Relaxed structures: ScTiGe4

Films of ScTiGe4 with (010) faces were cut to different thicknesses. Each has the bulk's composition, and bare surfaces. Indices refer to the conventional cell of the ordered crystal (Amm2). The in-plane lattice was held at the bulk's, and all atoms relaxed.

ScTiGe4 (Amm2), relaxed in PBEsol:
{"group": "Amm2", "cell": {"a": 3.719, "b": 3.731, "c": 14.429}, "sites": [["Ge", "2a", 0, 0, 0.3494], ["Ge", "2a", 0, 0, 0.6693], ["Ge", "2b", 0.5, 0, 0.5482], ["Ge", "2b", 0.5, 0, 0.8506], ["Sc", "2a", 0, 0, 0.0017], ["Ti", "2b", 0.5, 0, 0.2073]]}

The (010) surface of ScTiGe4 (Amm2), 3.7 Å film, relaxed in r2SCAN:
12
Lattice="14.7711 0 0 0 3.726 0 0 0 14.8652" pbc="T T F"
Ge 12.492 0 4.766
Ge 14.017 1.863 5.13
Ti 11.508 1.863 6.294
Ge 8.979 1.863 6.482
Sc 0.02 0 6.88
Ge 2.814 0 7.181
Ge 10.2 0 7.684
Sc 7.405 0 7.986
Ge 1.593 1.863 8.384
Ti 4.123 1.863 8.572
Ge 6.631 1.863 9.735
Ge 5.107 0 10.099

The (010) surface of ScTiGe4 (Amm2), 3.7 Å film, relaxed in PBEsol:
12
Lattice="14.4288 0 0 0 3.7194 0 0 0 14.8652" pbc="T T F"
Ge 12.32 0 5.019
Ge 13.907 1.86 5.407
Ge 8.759 1.86 6.286
Ti 11.307 1.86 6.44
Ge 2.605 0 7.26
Sc 14.206 0 7.311
Sc 6.992 0 7.554
Ge 9.819 0 7.605
Ti 4.092 1.86 8.425
Ge 1.545 1.86 8.579
Ge 6.693 1.86 9.458
Ge 5.106 0 9.846

The (010) surface of ScTiGe4 (Amm2), 5.6 Å film, relaxed in r2SCAN:
18
Lattice="14.7711 0 0 0 3.726 0 0 0 16.7305" pbc="T T F"
Ge 12.031 0 6.342
Ge 2.588 0 6.448
Sc 7.362 0 6.432
Ge 9.58 1.863 6.479
Ge 13.675 1.863 6.626
Ti 4.45 1.863 6.67
Sc 0.15 0 8.365
Ge 4.959 0 8.365
Ge 9.514 0 8.365
Ge 2.342 1.863 8.365
Ge 6.823 1.863 8.365
Ti 11.561 1.863 8.365
Ti 4.45 1.863 10.06
Ge 13.675 1.863 10.104
Ge 2.588 0 10.282
Sc 7.362 0 10.298
Ge 9.58 1.863 10.252
Ge 12.031 0 10.388

The (010) surface of ScTiGe4 (Amm2), 5.6 Å film, relaxed in PBEsol:
18
Lattice="14.4288 0 0 0 3.7194 0 0 0 16.7305" pbc="T T F"
Sc 7.183 0 6.434
Ge 11.774 0 6.383
Ge 2.445 0 6.454
Ge 9.409 1.86 6.471
Ge 13.47 1.86 6.49
Ti 4.318 1.86 6.693
Ge 4.803 0 8.365
Ge 9.331 0 8.365
Sc 14.422 0 8.365
Ge 2.181 1.86 8.365
Ge 6.698 1.86 8.365
Ti 11.394 1.86 8.365
Ti 4.318 1.86 10.038
Ge 13.47 1.86 10.241
Ge 2.445 0 10.276
Sc 7.183 0 10.296
Ge 11.774 0 10.348
Ge 9.409 1.86 10.259

The (010) surface of ScTiGe4 (Amm2), 7.5 Å film, relaxed in r2SCAN:
24
Lattice="14.7711 0 0 0 3.726 0 0 0 18.5957" pbc="T T F"
Ge 11.972 0 6.287
Ge 13.589 1.863 6.265
Ge 2.522 0 6.367
Sc 7.468 0 6.625
Ge 9.667 1.863 6.558
Ti 4.382 1.863 6.761
Sc 14.708 0 8.096
Ge 2.197 1.863 8.142
Ge 5.001 0 8.427
Ge 9.653 0 8.383
Ti 11.713 1.863 8.45
Ge 6.79 1.863 8.473
Ti 4.327 1.863 10.146
Ge 14.176 1.863 10.123
Ge 2.268 0 10.212
Ge 12.386 0 10.169
Sc 7.322 0 10.499
Ge 9.583 1.863 10.453
Ti 11.767 1.863 11.835
Sc 0.083 0 11.971
Ge 2.281 1.863 12.038
Ge 9.907 0 12.228
Ge 4.586 0 12.309
Ge 6.203 1.863 12.331

The (010) surface of ScTiGe4 (Amm2), 7.5 Å film, relaxed in PBEsol:
24
Lattice="14.4288 0 0 0 3.7194 0 0 0 18.5957" pbc="T T F"
Ge 13.361 1.86 6.233
Ge 11.701 0 6.35
Ge 2.429 0 6.384
Sc 7.241 0 6.583
Ge 9.446 1.86 6.551
Ti 4.313 1.86 6.739
Sc 14.33 0 8.127
Ge 2.13 1.86 8.168
Ge 4.847 0 8.415
Ge 9.406 0 8.393
Ge 6.672 1.86 8.46
Ti 11.474 1.86 8.455
Ti 4.26 1.86 10.141
Ge 13.886 1.86 10.135
Ge 2.192 0 10.202
Ge 12.061 0 10.181
Ge 9.344 1.86 10.428
Sc 7.116 0 10.469
Ti 11.527 1.86 11.856
Sc 0.027 0 12.013
Ge 2.232 1.86 12.045
Ge 4.487 0 12.246
Ge 9.644 0 12.212
Ge 6.147 1.86 12.363

The (010) surface of ScTiGe4 (Amm2), 9.3 Å film, relaxed in r2SCAN:
30
Lattice="14.7711 0 0 0 3.726 0 0 0 20.461" pbc="T T F"
Ge 12.07 0 6.323
Ge 2.448 0 6.412
Ge 13.69 1.863 6.374
Sc 7.497 0 6.538
Ge 9.748 1.863 6.474
Ti 4.257 1.863 6.739
Sc 14.742 0 8.249
Ge 9.649 0 8.312
Ge 2.164 1.863 8.269
Ge 6.714 1.863 8.299
Ge 4.913 0 8.397
Ti 11.689 1.863 8.469
Ge 2.244 0 10.23
Sc 7.358 0 10.23
Ge 12.342 0 10.23
Ti 4.376 1.863 10.23
Ge 9.612 1.863 10.23
Ge 14.056 1.863 10.23
Ti 11.689 1.863 11.992
Ge 4.913 0 12.064
Ge 9.649 0 12.149
Sc 14.742 0 12.212
Ge 2.164 1.863 12.192
Ge 6.714 1.863 12.162
Ti 4.257 1.863 13.722
Sc 7.497 0 13.923
Ge 2.448 0 14.049
Ge 9.748 1.863 13.987
Ge 12.07 0 14.138
Ge 13.69 1.863 14.087

The (010) surface of ScTiGe4 (Amm2), 9.3 Å film, relaxed in PBEsol:
30
Lattice="14.4288 0 0 0 3.7194 0 0 0 20.461" pbc="T T F"
Ge 2.361 0 6.417
Ge 11.788 0 6.371
Ge 13.462 1.86 6.355
Sc 7.252 0 6.508
Ge 9.514 1.86 6.47
Ti 4.198 1.86 6.732
Ge 9.412 0 8.314
Sc 14.362 0 8.269
Ge 2.099 1.86 8.275
Ge 6.608 1.86 8.315
Ge 4.774 0 8.403
Ti 11.448 1.86 8.471
Ge 2.182 0 10.23
Sc 7.163 0 10.23
Ge 12.028 0 10.23
Ti 4.294 1.86 10.23
Ge 9.373 1.86 10.23
Ge 13.779 1.86 10.23
Ti 11.448 1.86 11.99
Ge 4.774 0 12.058
Ge 9.412 0 12.147
Ge 6.608 1.86 12.146
Sc 14.362 0 12.192
Ge 2.099 1.86 12.186
Ti 4.198 1.86 13.729
Ge 2.361 0 14.044
Sc 7.252 0 13.953
Ge 9.514 1.86 13.991
Ge 11.788 0 14.09
Ge 13.462 1.86 14.106
